Relaxed structures from a DFT study of gaseous C3F3; name: trifluoropropargyl radical

They can include metastable forms and fragments. An ion may have rearranged or come apart. Learned potentials proposed many of the starting structures.

The neutral form of the molecule with SMILES F[C](F)C#CF (3 C and 3 F atoms, doublet), relaxed in ωB97X-D3(BJ):
6
pbc="F F F"
F -1.831 0.886 -0.382
C -0.864 0.391 0.36
F -1.157 0.508 1.637
C 0.27 -0.108 -0.112
C 1.174 -0.862 -0.551
F 2.407 -0.816 -0.951

The cation of the molecule with SMILES F[C](F)C#CF (3 C and 3 F atoms, charge +1, singlet), relaxed in ωB97X-D3(BJ):
6
pbc="F F F"
F -1.988 0.234 -0.396
C -1 0.051 0.362
F -1.286 -0.067 1.581
C 0.285 -0.014 -0.104
C 1.418 -0.072 -0.513
F 2.572 -0.132 -0.931

The anion of the molecule with SMILES F[C](F)C#CF (3 C and 3 F atoms, charge -1, singlet), relaxed in ωB97X-D3(BJ):
6
pbc="F F F"
F -1.804 0.938 -0.374
C -0.795 0.35 0.337
F -1.092 0.601 1.648
C 0.219 -0.293 -0.127
C 1.133 -1.139 -0.587
F 2.34 -0.456 -0.897

The neutral form of the molecule with SMILES F[C]C#CF (3 C and 2 F atoms, singlet), relaxed in ωB97X-D3(BJ):
5
pbc="F F F"
F -2.027 0.517 -0.764
C -1.376 -0.525 -0.282
C -0.039 -0.122 0.021
C 1.114 -0.011 0.346
F 2.327 0.141 0.678

The cation of the molecule with SMILES F[C]C#CF (3 C and 2 F atoms, charge +1, doublet), relaxed in ωB97X-D3(BJ):
5
pbc="F F F"
F -2.24 0.212 -0.763
C -1.261 -0.341 -0.248
C -0.007 0.017 -0.005
C 1.166 0.015 0.347
F 2.343 0.096 0.669

The anion of the molecule with SMILES F[C]C#CF (3 C and 2 F atoms, charge -1, doublet), relaxed in ωB97X-D3(BJ):
5
pbc="F F F"
F -2.113 0.725 -0.039
C -1.363 -0.464 0.143
C -0.042 -0.19 -0.019
C 1.173 -0.136 -0.376
F 2.346 0.065 0.292
